Relaxed surfaces of Ni7Rh2O10 (P-1)

Miller indices refer to the conventional cell with roughly a = 5.1 Å, b = 5.9 Å, c = 6.7 Å, alpha = 102.8°, beta = 98.0°, gamma = 106.9°. A slab's termination, or an adsorbate's site, needn't be the most stable one. Unless it was free, the lattice is the bulk crystal's, which may come from another functional.

A (2-21) slab with H2O added as an adsorbate (2 H, 28 Ni, 41 O and 8 Rh atoms, net moment 6 μB), relaxed in r2SCAN+U with the first 19 atoms held:
79
Lattice="6.633 0 0 0.11 13.2796 0 0 0 20.9536" pbc="T T F"
O 2.668 5.328 5.829
Rh 2.072 0.675 6.044
Rh 0.659 11.288 6.002
O 0.162 0.041 6.115
O 3.953 1.566 6.065
Ni 5.929 1.941 6.072
O 1.313 2.64 6.112
Ni 3.3 3.437 6.145
O 5.372 4.023 6.08
Ni 0.764 4.666 6.103
Ni 4.585 5.949 6.13
O 4.016 7.934 6.139
Ni 6.02 8.565 6.126
O 1.403 9.317 6.102
Ni 3.409 9.981 6.088
O 5.382 10.401 6.106
O 2.567 11.91 6.103
O 0.064 6.627 6.161
Ni 2.089 7.23 6.157
O 0.717 11.288 7.961
O 1.99 0.651 8.071
Ni 4.012 1.288 8.087
O 5.98 2.029 8.141
Ni 5.379 10.656 8.118
Ni 2.752 11.946 8.132
Ni 1.366 2.693 8.151
O 3.362 3.187 8.206
Rh 5.28 3.975 8.153
O 0.555 4.627 8.161
O 4.811 5.989 8.194
Rh 0.093 6.629 8.206
O 2.007 7.425 8.18
Ni 4.001 7.925 8.179
O 6.02 8.579 8.226
Ni 1.371 9.335 8.192
O 3.395 9.959 8.178
Ni 6.715 13.247 8.155
O 4.746 12.606 8.264
O 6.603 0.125 10.221
O 1.336 2.637 10.184
O 5.286 3.979 10.188
Ni 1.948 0.644 10.291
O 3.962 1.29 10.308
Ni 5.968 2.039 10.319
Ni 3.303 3.343 10.259
Ni 0.692 4.631 10.304
Ni 4.62 5.894 10.263
O 6.594 6.602 10.327
Ni 2.056 7.234 10.261
O 4.045 7.973 10.309
Ni 6.054 8.66 10.301
O 1.419 9.156 10.291
Rh 3.335 9.951 10.271
O 5.248 10.606 10.27
O 2.87 11.963 10.276
Rh 4.78 12.617 10.286
O 2.696 5.293 10.407
O 2.023 0.659 12.322
O 0.859 4.717 12.328
O 2.087 7.281 12.34
O 6.05 8.665 12.347
Ni 1.344 9.38 12.309
O 3.371 9.976 12.312
Ni 5.486 10.654 12.328
Ni 0.138 13.158 12.289
Ni 4.027 1.36 12.363
O 6.025 1.759 12.391
O 3.072 3.264 12.384
Ni 0.126 6.654 12.394
Ni 4.038 8.061 12.403
Ni 2.675 11.936 12.35
O 4.706 12.585 12.365
Rh 1.231 2.628 12.495
Rh 2.758 5.288 12.476
O 0.767 11.277 12.618
O 4.774 6.207 12.717
H 4.625 5.9 13.64
O 2.964 5.401 14.438
H 2.831 4.529 14.829

A (2-21) slab with H2O added as an adsorbate (2 H, 28 Ni, 41 O and 8 Rh atoms, net moment 6 μB), relaxed in r2SCAN+U with the first 19 atoms held:
79
Lattice="6.633 0 0 0.11 13.2796 0 0 0 20.9536" pbc="T T F"
O 2.668 5.328 5.829
Rh 2.072 0.675 6.044
Rh 0.659 11.288 6.002
O 0.162 0.041 6.115
O 3.953 1.566 6.065
Ni 5.929 1.941 6.072
O 1.313 2.64 6.112
Ni 3.3 3.437 6.145
O 5.372 4.023 6.08
Ni 0.764 4.666 6.103
Ni 4.585 5.949 6.13
O 4.016 7.934 6.139
Ni 6.02 8.565 6.126
O 1.403 9.317 6.102
Ni 3.409 9.981 6.088
O 5.382 10.401 6.106
O 2.567 11.91 6.103
O 0.064 6.627 6.161
Ni 2.089 7.23 6.157
O 0.718 11.287 7.961
O 1.993 0.651 8.074
Ni 4.016 1.29 8.085
O 5.986 2.025 8.137
Ni 5.379 10.654 8.115
Ni 2.753 11.949 8.132
Ni 1.37 2.695 8.153
O 3.365 3.191 8.211
Rh 5.284 3.977 8.156
O 0.561 4.629 8.164
O 4.811 5.984 8.2
Rh 0.092 6.628 8.202
O 2.007 7.423 8.184
Ni 4 7.916 8.177
O 6.025 8.582 8.222
Ni 1.374 9.334 8.19
O 3.394 9.967 8.178
Ni 6.718 13.248 8.154
O 4.748 12.604 8.267
O 6.614 0.115 10.227
O 1.35 2.644 10.187
O 5.304 3.977 10.185
Ni 1.955 0.657 10.291
O 3.973 1.275 10.303
Ni 5.969 2.031 10.318
Ni 3.324 3.334 10.27
Ni 0.68 4.619 10.305
Ni 4.66 5.912 10.343
O 6.637 6.611 10.307
Ni 2.048 7.234 10.272
O 4.026 8.006 10.266
Ni 6.054 8.661 10.29
O 1.418 9.156 10.299
Rh 3.329 9.96 10.269
O 5.246 10.602 10.276
O 2.871 11.981 10.29
Rh 4.787 12.614 10.287
O 2.678 5.285 10.487
O 2.021 0.693 12.338
Ni 4.03 8.015 12.342
O 6.045 8.645 12.34
Ni 1.338 9.361 12.309
O 3.362 9.964 12.316
Ni 5.482 10.638 12.325
Ni 2.681 11.932 12.349
Ni 0.161 13.148 12.281
Ni 4.052 1.345 12.355
O 6.063 1.791 12.353
O 3.184 3.194 12.363
O 0.814 4.663 12.352
O 4.661 6.16 12.417
Ni 6.661 6.604 12.366
O 2.035 7.215 12.366
O 4.721 12.589 12.373
Rh 1.232 2.673 12.502
Rh 2.773 5.25 12.47
O 0.77 11.27 12.625
H 4.113 5.525 14.392
O 3.228 5.158 14.579
H 3.378 4.205 14.667

A (2-21) slab (28 Ni, 40 O and 8 Rh atoms, net moment 6 μB), relaxed in r2SCAN+U with the first 19 atoms held:
76
Lattice="6.633 0 0 0.11 13.2796 0 0 0 20.9536" pbc="T T F"
O 2.668 5.328 5.829
Rh 2.072 0.675 6.044
Rh 0.659 11.288 6.002
O 0.162 0.041 6.115
O 3.953 1.566 6.065
Ni 5.929 1.941 6.072
O 1.313 2.64 6.112
Ni 3.3 3.437 6.145
O 5.372 4.023 6.08
Ni 0.764 4.666 6.103
Ni 4.585 5.949 6.13
O 4.016 7.934 6.139
Ni 6.02 8.565 6.126
O 1.403 9.317 6.102
Ni 3.409 9.981 6.088
O 5.382 10.401 6.106
O 2.567 11.91 6.103
O 0.064 6.627 6.161
Ni 2.089 7.23 6.157
O 0.717 11.287 7.961
O 1.993 0.653 8.072
Ni 4.016 1.289 8.085
O 5.986 2.024 8.137
Ni 5.378 10.655 8.116
Ni 2.752 11.95 8.133
Ni 1.369 2.694 8.152
O 3.366 3.193 8.212
Rh 5.286 3.976 8.155
O 0.564 4.629 8.167
O 4.812 5.984 8.198
Rh 0.094 6.628 8.201
O 2.009 7.421 8.19
Ni 4.001 7.919 8.177
O 6.026 8.583 8.223
Ni 1.374 9.334 8.19
O 3.392 9.968 8.178
Ni 6.717 13.247 8.156
O 4.747 12.604 8.269
O 6.613 0.113 10.225
O 1.346 2.648 10.185
O 5.304 3.976 10.182
Ni 1.951 0.656 10.298
O 3.97 1.275 10.306
Ni 5.967 2.029 10.316
Ni 3.328 3.322 10.269
Ni 0.67 4.615 10.31
Ni 4.673 5.918 10.335
O 6.655 6.61 10.305
Ni 2.045 7.241 10.281
O 4.019 8.011 10.261
Ni 6.051 8.663 10.291
O 1.415 9.157 10.301
Rh 3.325 9.963 10.27
O 5.243 10.603 10.276
O 2.867 11.985 10.292
Rh 4.784 12.615 10.289
O 2.697 5.28 10.51
O 2.021 0.69 12.342
O 6.067 1.786 12.344
O 3.171 3.198 12.335
Ni 4.024 8.012 12.343
O 6.039 8.645 12.338
Ni 1.33 9.363 12.312
O 3.357 9.964 12.317
Ni 5.474 10.639 12.328
Ni 0.157 13.148 12.287
Ni 4.049 1.355 12.365
O 0.811 4.672 12.354
O 4.641 6.162 12.357
Ni 6.63 6.596 12.377
O 2.023 7.21 12.381
Ni 2.677 11.934 12.353
O 4.718 12.591 12.374
Rh 1.234 2.672 12.508
Rh 2.758 5.256 12.462
O 0.764 11.269 12.626

A (2-21) slab with NH3 added as an adsorbate (3 H, 1 N, 28 Ni, 40 O and 8 Rh atoms, net moment 6 μB), relaxed in r2SCAN+U with the first 19 atoms held:
80
Lattice="6.633 0 0 0.11 13.2796 0 0 0 20.9536" pbc="T T F"
O 2.668 5.328 5.829
Rh 2.072 0.675 6.044
Rh 0.659 11.288 6.002
O 0.162 0.041 6.115
O 3.953 1.566 6.065
Ni 5.929 1.941 6.072
O 1.313 2.64 6.112
Ni 3.3 3.437 6.145
O 5.372 4.023 6.08
Ni 0.764 4.666 6.103
Ni 4.585 5.949 6.13
O 4.016 7.934 6.139
Ni 6.02 8.565 6.126
O 1.403 9.317 6.102
Ni 3.409 9.981 6.088
O 5.382 10.401 6.106
O 2.567 11.91 6.103
O 0.064 6.627 6.161
Ni 2.089 7.23 6.157
O 0.718 11.287 7.962
O 1.993 0.653 8.073
Ni 4.016 1.291 8.085
O 5.988 2.023 8.138
Ni 5.379 10.654 8.116
Ni 2.751 11.95 8.132
Ni 1.371 2.697 8.153
O 3.366 3.191 8.209
Rh 5.287 3.976 8.156
O 0.564 4.629 8.165
O 4.813 5.983 8.196
Rh 0.094 6.627 8.201
O 2.008 7.423 8.187
Ni 3.999 7.915 8.177
O 6.025 8.583 8.223
Ni 1.373 9.332 8.19
O 3.392 9.969 8.179
Ni 6.717 13.248 8.155
O 4.747 12.605 8.27
O 6.612 0.115 10.229
O 1.347 2.646 10.19
O 5.312 3.975 10.183
Ni 1.954 0.659 10.292
O 3.971 1.274 10.304
Ni 5.968 2.032 10.318
Ni 3.325 3.341 10.269
Ni 0.689 4.624 10.311
Ni 4.655 5.907 10.337
O 6.645 6.613 10.307
Ni 2.048 7.225 10.28
O 4.019 8.015 10.262
Ni 6.052 8.661 10.288
O 1.416 9.15 10.305
Rh 3.325 9.962 10.268
O 5.243 10.602 10.275
O 2.866 11.986 10.291
Rh 4.784 12.615 10.288
O 2.687 5.283 10.491
O 2.02 0.692 12.341
O 3.18 3.194 12.343
Ni 4.023 8.013 12.33
O 6.036 8.649 12.344
Ni 1.33 9.361 12.309
O 3.358 9.965 12.32
Ni 5.474 10.64 12.322
Ni 2.677 11.933 12.347
Ni 0.157 13.15 12.281
Ni 4.05 1.354 12.356
O 6.061 1.789 12.358
O 0.797 4.666 12.377
O 4.642 6.164 12.373
Ni 6.63 6.601 12.362
O 2.018 7.216 12.405
O 4.716 12.589 12.377
Rh 1.233 2.674 12.498
Rh 2.754 5.249 12.503
O 0.765 11.271 12.635
N 2.857 5.198 14.584
H 3.783 4.872 14.841
H 2.169 4.558 14.968
H 2.709 6.117 14.987

A (2-21) slab with NH3 added as an adsorbate (3 H, 1 N, 28 Ni, 40 O and 8 Rh atoms, net moment 6 μB), relaxed in r2SCAN+U with the first 19 atoms held:
80
Lattice="6.633 0 0 0.11 13.2796 0 0 0 20.9536" pbc="T T F"
O 2.668 5.328 5.829
Rh 2.072 0.675 6.044
Rh 0.659 11.288 6.002
O 0.162 0.041 6.115
O 3.953 1.566 6.065
Ni 5.929 1.941 6.072
O 1.313 2.64 6.112
Ni 3.3 3.437 6.145
O 5.372 4.023 6.08
Ni 0.764 4.666 6.103
Ni 4.585 5.949 6.13
O 4.016 7.934 6.139
Ni 6.02 8.565 6.126
O 1.403 9.317 6.102
Ni 3.409 9.981 6.088
O 5.382 10.401 6.106
O 2.567 11.91 6.103
O 0.064 6.627 6.161
Ni 2.089 7.23 6.157
O 0.718 11.287 7.961
O 1.993 0.654 8.071
Ni 4.015 1.289 8.091
O 5.987 2.026 8.139
Ni 5.378 10.657 8.116
Ni 2.752 11.951 8.134
Ni 1.37 2.692 8.154
O 3.365 3.192 8.214
Rh 5.286 3.975 8.155
O 0.564 4.628 8.167
O 4.811 5.983 8.198
Rh 0.093 6.627 8.2
O 2.008 7.421 8.188
Ni 4 7.918 8.175
O 6.026 8.581 8.221
Ni 1.372 9.335 8.189
O 3.392 9.969 8.177
Ni 6.718 13.248 8.156
O 4.745 12.61 8.273
O 6.616 0.109 10.22
O 1.347 2.649 10.191
O 5.305 3.977 10.183
Ni 1.961 0.657 10.306
O 3.973 1.272 10.333
Ni 5.961 2.025 10.316
Ni 3.334 3.315 10.274
Ni 0.668 4.614 10.308
Ni 4.67 5.916 10.334
O 6.653 6.61 10.303
Ni 2.043 7.243 10.276
O 4.018 8.006 10.258
Ni 6.051 8.661 10.287
O 1.412 9.159 10.297
Rh 3.326 9.96 10.267
O 5.245 10.595 10.268
O 2.871 11.98 10.293
Rh 4.788 12.61 10.295
O 2.692 5.287 10.499
O 2 0.672 12.346
O 6.11 1.784 12.332
O 3.168 3.237 12.324
Ni 4.024 8.008 12.338
O 6.037 8.637 12.339
Ni 1.334 9.347 12.311
O 3.358 9.955 12.316
Ni 5.479 10.625 12.321
Ni 2.681 11.921 12.346
Ni 0.165 13.132 12.271
O 0.805 4.678 12.356
O 4.638 6.159 12.362
Ni 6.626 6.599 12.369
O 2.015 7.232 12.383
O 4.733 12.547 12.377
Ni 4.048 1.339 12.462
Rh 1.249 2.671 12.502
Rh 2.747 5.266 12.453
O 0.773 11.256 12.641
N 4.15 1.458 14.512
H 4.892 2.122 14.704
H 4.383 0.574 14.946
H 3.288 1.806 14.914

A (2-21) slab with NH3 added as an adsorbate (3 H, 1 N, 28 Ni, 40 O and 8 Rh atoms, net moment 8 μB), relaxed in r2SCAN+U with the first 19 atoms held:
80
Lattice="6.633 0 0 0.11 13.2796 0 0 0 20.9536" pbc="T T F"
O 2.668 5.328 5.829
Rh 2.072 0.675 6.044
Rh 0.659 11.288 6.002
O 0.162 0.041 6.115
O 3.953 1.566 6.065
Ni 5.929 1.941 6.072
O 1.313 2.64 6.112
Ni 3.3 3.437 6.145
O 5.372 4.023 6.08
Ni 0.764 4.666 6.103
Ni 4.585 5.949 6.13
O 4.016 7.934 6.139
Ni 6.02 8.565 6.126
O 1.403 9.317 6.102
Ni 3.409 9.981 6.088
O 5.382 10.401 6.106
O 2.567 11.91 6.103
O 0.064 6.627 6.161
Ni 2.089 7.23 6.157
O 0.715 11.288 7.959
O 1.994 0.662 8.092
Ni 4.013 1.292 8.088
O 5.993 2.027 8.141
Ni 5.377 10.654 8.115
Ni 2.752 11.948 8.126
Ni 1.37 2.694 8.16
O 3.357 3.196 8.22
Rh 5.286 3.976 8.16
O 0.566 4.619 8.174
O 4.817 5.982 8.197
Rh 0.099 6.625 8.2
O 2.012 7.42 8.184
Ni 4.004 7.915 8.176
O 6.031 8.577 8.217
Ni 1.374 9.332 8.189
O 3.393 9.965 8.17
Ni 6.716 13.248 8.153
O 4.746 12.607 8.257
O 6.599 0.106 10.209
O 5.313 3.977 10.187
Ni 1.942 0.623 10.272
O 3.95 1.269 10.28
Ni 5.949 2.016 10.334
O 1.336 2.636 10.308
Ni 3.338 3.335 10.286
Ni 0.675 4.624 10.325
Ni 4.684 5.926 10.346
O 6.667 6.616 10.299
Ni 2.054 7.25 10.275
O 4.03 8.007 10.254
Ni 6.057 8.666 10.288
O 1.416 9.165 10.287
Rh 3.328 9.958 10.261
O 5.244 10.602 10.262
O 2.857 11.97 10.273
Rh 4.772 12.609 10.279
O 2.708 5.298 10.495
O 1.995 0.659 12.315
Ni 4.02 1.364 12.333
O 3.17 3.256 12.34
Ni 4.045 8.025 12.338
O 6.045 8.661 12.333
Ni 1.339 9.356 12.308
O 3.364 9.968 12.308
Ni 5.47 10.638 12.321
Ni 2.664 11.921 12.335
Ni 0.122 13.135 12.267
O 5.986 1.719 12.362
Rh 1.252 2.623 12.418
O 0.861 4.675 12.359
Rh 2.777 5.304 12.449
O 4.684 6.188 12.371
Ni 6.659 6.61 12.367
O 2.027 7.271 12.376
O 4.683 12.562 12.362
O 0.762 11.26 12.639
N 1.152 2.638 14.453
H 0.266 3.07 14.695
H 1.169 1.692 14.82
H 1.91 3.168 14.871

A (2-21) slab with NH3 added as an adsorbate (3 H, 1 N, 28 Ni, 40 O and 8 Rh atoms, net moment 6 μB), relaxed in r2SCAN+U with the first 19 atoms held:
80
Lattice="6.633 0 0 0.11 13.2796 0 0 0 20.9536" pbc="T T F"
O 2.668 5.328 5.829
Rh 2.072 0.675 6.044
Rh 0.659 11.288 6.002
O 0.162 0.041 6.115
O 3.953 1.566 6.065
Ni 5.929 1.941 6.072
O 1.313 2.64 6.112
Ni 3.3 3.437 6.145
O 5.372 4.023 6.08
Ni 0.764 4.666 6.103
Ni 4.585 5.949 6.13
O 4.016 7.934 6.139
Ni 6.02 8.565 6.126
O 1.403 9.317 6.102
Ni 3.409 9.981 6.088
O 5.382 10.401 6.106
O 2.567 11.91 6.103
O 0.064 6.627 6.161
Ni 2.089 7.23 6.157
O 0.719 11.287 7.961
O 1.994 0.652 8.072
Ni 4.016 1.29 8.084
O 5.986 2.023 8.137
Ni 5.38 10.652 8.116
Ni 2.753 11.949 8.131
Ni 1.369 2.695 8.151
O 3.365 3.193 8.211
Rh 5.286 3.976 8.155
O 0.564 4.629 8.168
O 4.813 5.983 8.201
Rh 0.094 6.628 8.208
O 2.009 7.421 8.19
Ni 4.002 7.917 8.176
O 6.028 8.582 8.224
Ni 1.373 9.333 8.189
O 3.393 9.968 8.176
Ni 6.718 13.247 8.154
O 4.748 12.604 8.267
O 6.615 0.113 10.226
O 1.349 2.644 10.182
O 5.303 3.974 10.182
Ni 1.955 0.655 10.291
O 3.973 1.277 10.302
Ni 5.97 2.029 10.316
Ni 3.329 3.323 10.267
Ni 0.666 4.619 10.311
Ni 4.683 5.918 10.342
O 6.659 6.613 10.319
Ni 2.043 7.24 10.282
O 4.024 8.014 10.255
Ni 6.054 8.657 10.297
O 1.417 9.161 10.298
Rh 3.328 9.965 10.265
O 5.244 10.606 10.269
O 2.869 11.986 10.288
Rh 4.786 12.616 10.285
O 2.694 5.279 10.501
O 2.027 0.685 12.339
O 3.182 3.196 12.34
O 0.811 4.631 12.341
Ni 4.023 8.014 12.324
O 6.031 8.68 12.344
Ni 1.329 9.374 12.3
O 3.353 9.972 12.315
Ni 5.474 10.648 12.319
Ni 2.682 11.937 12.347
Ni 0.162 13.15 12.282
Ni 4.055 1.353 12.357
O 6.066 1.787 12.352
O 4.616 6.149 12.356
O 2.067 7.223 12.376
O 4.723 12.595 12.374
Rh 1.241 2.664 12.497
Rh 2.76 5.253 12.452
Ni 6.637 6.603 12.48
O 0.769 11.275 12.637
N 6.58 6.515 14.531
H 6.001 5.714 14.755
H 0.861 6.387 14.948
H 6.16 7.346 14.93

A (2-21) slab with NH3 added as an adsorbate (3 H, 1 N, 28 Ni, 40 O and 8 Rh atoms, net moment 6 μB), relaxed in r2SCAN+U with the first 19 atoms held:
80
Lattice="6.633 0 0 0.11 13.2796 0 0 0 20.9536" pbc="T T F"
O 2.668 5.328 5.829
Rh 2.072 0.675 6.044
Rh 0.659 11.288 6.002
O 0.162 0.041 6.115
O 3.953 1.566 6.065
Ni 5.929 1.941 6.072
O 1.313 2.64 6.112
Ni 3.3 3.437 6.145
O 5.372 4.023 6.08
Ni 0.764 4.666 6.103
Ni 4.585 5.949 6.13
O 4.016 7.934 6.139
Ni 6.02 8.565 6.126
O 1.403 9.317 6.102
Ni 3.409 9.981 6.088
O 5.382 10.401 6.106
O 2.567 11.91 6.103
O 0.064 6.627 6.161
Ni 2.089 7.23 6.157
O 0.718 11.288 7.96
O 1.99 0.653 8.072
Ni 4.013 1.288 8.086
O 5.982 2.029 8.142
Ni 5.38 10.655 8.117
Ni 2.753 11.946 8.131
Ni 1.367 2.695 8.151
O 3.361 3.185 8.206
Rh 5.281 3.976 8.153
O 0.554 4.626 8.161
O 4.813 5.988 8.195
Rh 0.093 6.628 8.207
O 2.007 7.428 8.179
Ni 4.001 7.923 8.179
O 6.021 8.58 8.225
Ni 1.372 9.335 8.192
O 3.396 9.961 8.178
Ni 6.716 13.248 8.155
O 4.747 12.607 8.263
O 6.605 0.128 10.223
O 1.337 2.635 10.189
O 5.29 3.98 10.188
Ni 1.951 0.642 10.287
O 3.967 1.292 10.306
Ni 5.972 2.043 10.314
Ni 3.304 3.351 10.256
Ni 0.698 4.635 10.309
Ni 4.615 5.894 10.274
O 6.594 6.606 10.325
Ni 2.057 7.232 10.264
O 4.044 7.978 10.303
Ni 6.056 8.661 10.299
O 1.423 9.154 10.294
Rh 3.337 9.953 10.269
O 5.25 10.609 10.268
O 2.873 11.966 10.275
Rh 4.783 12.619 10.284
O 2.686 5.294 10.382
O 2.026 0.655 12.32
O 0.867 4.712 12.338
O 6.055 8.674 12.344
Ni 1.348 9.382 12.307
O 3.375 9.978 12.312
Ni 5.491 10.658 12.324
Ni 2.68 11.937 12.348
Ni 0.142 13.158 12.289
Ni 4.031 1.361 12.357
O 6.039 1.765 12.397
O 3.078 3.25 12.379
Ni 0.118 6.648 12.389
O 2.085 7.279 12.364
Ni 4.049 8.063 12.391
O 4.712 12.59 12.366
Rh 1.238 2.625 12.491
Rh 2.768 5.289 12.485
O 0.771 11.279 12.621
O 4.785 6.221 12.702
H 4.539 5.933 13.643
N 3.114 5.376 14.461
H 3.038 4.454 14.883
H 2.444 5.968 14.945

A (2-21) slab with NH3 added as an adsorbate (3 H, 1 N, 28 Ni, 40 O and 8 Rh atoms, net moment 8 μB), relaxed in r2SCAN+U with the first 19 atoms held:
80
Lattice="6.633 0 0 0.11 13.2796 0 0 0 20.9536" pbc="T T F"
O 2.668 5.328 5.829
Rh 2.072 0.675 6.044
Rh 0.659 11.288 6.002
O 0.162 0.041 6.115
O 3.953 1.566 6.065
Ni 5.929 1.941 6.072
O 1.313 2.64 6.112
Ni 3.3 3.437 6.145
O 5.372 4.023 6.08
Ni 0.764 4.666 6.103
Ni 4.585 5.949 6.13
O 4.016 7.934 6.139
Ni 6.02 8.565 6.126
O 1.403 9.317 6.102
Ni 3.409 9.981 6.088
O 5.382 10.401 6.106
O 2.567 11.91 6.103
O 0.064 6.627 6.161
Ni 2.089 7.23 6.157
O 0.716 11.288 7.96
O 1.988 0.662 8.076
Ni 4.013 1.293 8.087
O 5.994 2.028 8.144
Ni 5.378 10.654 8.114
Ni 2.75 11.948 8.127
Ni 1.369 2.695 8.161
O 3.356 3.196 8.219
Rh 5.286 3.976 8.159
O 0.566 4.619 8.175
O 4.816 5.982 8.198
Rh 0.098 6.626 8.2
O 2.011 7.42 8.184
Ni 4.003 7.916 8.175
O 6.03 8.576 8.218
Ni 1.374 9.333 8.187
O 3.394 9.966 8.171
Ni 6.71 13.247 8.15
O 4.742 12.605 8.258
O 6.597 0.109 10.21
O 5.314 3.976 10.187
Ni 1.941 0.624 10.277
O 3.948 1.268 10.278
Ni 5.945 2.017 10.333
O 1.347 2.635 10.303
Ni 3.338 3.336 10.283
Ni 0.677 4.623 10.323
Ni 4.683 5.923 10.343
O 6.665 6.613 10.298
Ni 2.052 7.249 10.274
O 4.027 8.009 10.254
Ni 6.055 8.666 10.286
O 1.414 9.164 10.287
Rh 3.327 9.958 10.261
O 5.242 10.601 10.264
O 2.857 11.971 10.272
Rh 4.771 12.607 10.278
O 2.706 5.297 10.497
O 1.996 0.663 12.311
Ni 4.012 1.361 12.333
O 3.163 3.255 12.34
Ni 4.04 8.021 12.337
O 6.043 8.655 12.333
Ni 1.337 9.355 12.306
O 3.359 9.963 12.308
Ni 5.468 10.634 12.32
Ni 2.661 11.918 12.336
Ni 0.122 13.135 12.265
O 5.982 1.723 12.372
Rh 1.238 2.63 12.415
O 0.859 4.675 12.366
O 4.683 6.185 12.368
Ni 6.655 6.61 12.363
O 2.026 7.267 12.375
O 4.681 12.561 12.364
Rh 2.778 5.301 12.453
O 0.756 11.262 12.635
N 0.998 2.679 14.432
H 0.113 2.197 14.576
H 0.892 3.65 14.711
H 1.728 2.238 14.981

A (2-21) slab (28 Ni, 40 O and 8 Rh atoms, net moment 8 μB), relaxed in r2SCAN+U with the first 19 atoms held:
76
Lattice="6.633 0 0 0.11 13.2796 0 0 0 20.9536" pbc="T T F"
O 2.668 5.328 5.829
Rh 2.072 0.675 6.044
Rh 0.659 11.288 6.002
O 0.162 0.041 6.115
O 3.953 1.566 6.065
Ni 5.929 1.941 6.072
O 1.313 2.64 6.112
Ni 3.3 3.437 6.145
O 5.372 4.023 6.08
Ni 0.764 4.666 6.103
Ni 4.585 5.949 6.13
O 4.016 7.934 6.139
Ni 6.02 8.565 6.126
O 1.403 9.317 6.102
Ni 3.409 9.981 6.088
O 5.382 10.401 6.106
O 2.567 11.91 6.103
O 0.064 6.627 6.161
Ni 2.089 7.23 6.157
O 0.717 11.288 7.959
O 1.986 0.671 8.081
Ni 4.014 1.291 8.09
O 6.004 2.032 8.144
Ni 1.372 2.696 8.147
Ni 5.377 10.654 8.116
Ni 2.751 11.947 8.128
O 3.349 3.192 8.222
Rh 5.284 3.975 8.16
O 0.565 4.61 8.175
O 4.814 5.98 8.196
Rh 0.097 6.624 8.201
O 2.01 7.418 8.183
Ni 4.002 7.916 8.176
O 6.03 8.571 8.217
Ni 1.373 9.332 8.189
O 3.394 9.967 8.168
Ni 6.71 13.246 8.153
O 4.742 12.607 8.257
O 6.597 0.111 10.211
O 5.314 3.973 10.184
Ni 1.942 0.606 10.281
O 3.946 1.272 10.283
Ni 5.935 2.012 10.341
Ni 3.346 3.336 10.286
Ni 0.672 4.634 10.323
Ni 4.679 5.925 10.344
O 6.663 6.613 10.297
Ni 2.05 7.248 10.277
O 4.026 8.009 10.252
Ni 6.054 8.664 10.29
O 1.414 9.162 10.286
Rh 3.326 9.957 10.262
O 5.241 10.601 10.262
O 2.859 11.97 10.271
Rh 4.773 12.607 10.281
O 1.328 2.633 10.351
O 2.707 5.292 10.498
O 2.001 0.657 12.304
O 3.152 3.253 12.33
Ni 4.035 8.016 12.342
O 6.04 8.65 12.331
Ni 1.333 9.352 12.31
O 3.359 9.961 12.305
Ni 5.47 10.633 12.324
Ni 2.662 11.916 12.344
Ni 0.123 13.142 12.287
Ni 4.021 1.36 12.355
O 5.996 1.734 12.362
Rh 1.243 2.622 12.391
O 0.859 4.662 12.351
O 4.672 6.178 12.357
Ni 6.646 6.599 12.375
O 2.021 7.257 12.369
O 4.687 12.565 12.359
Rh 2.766 5.288 12.455
O 0.756 11.26 12.621
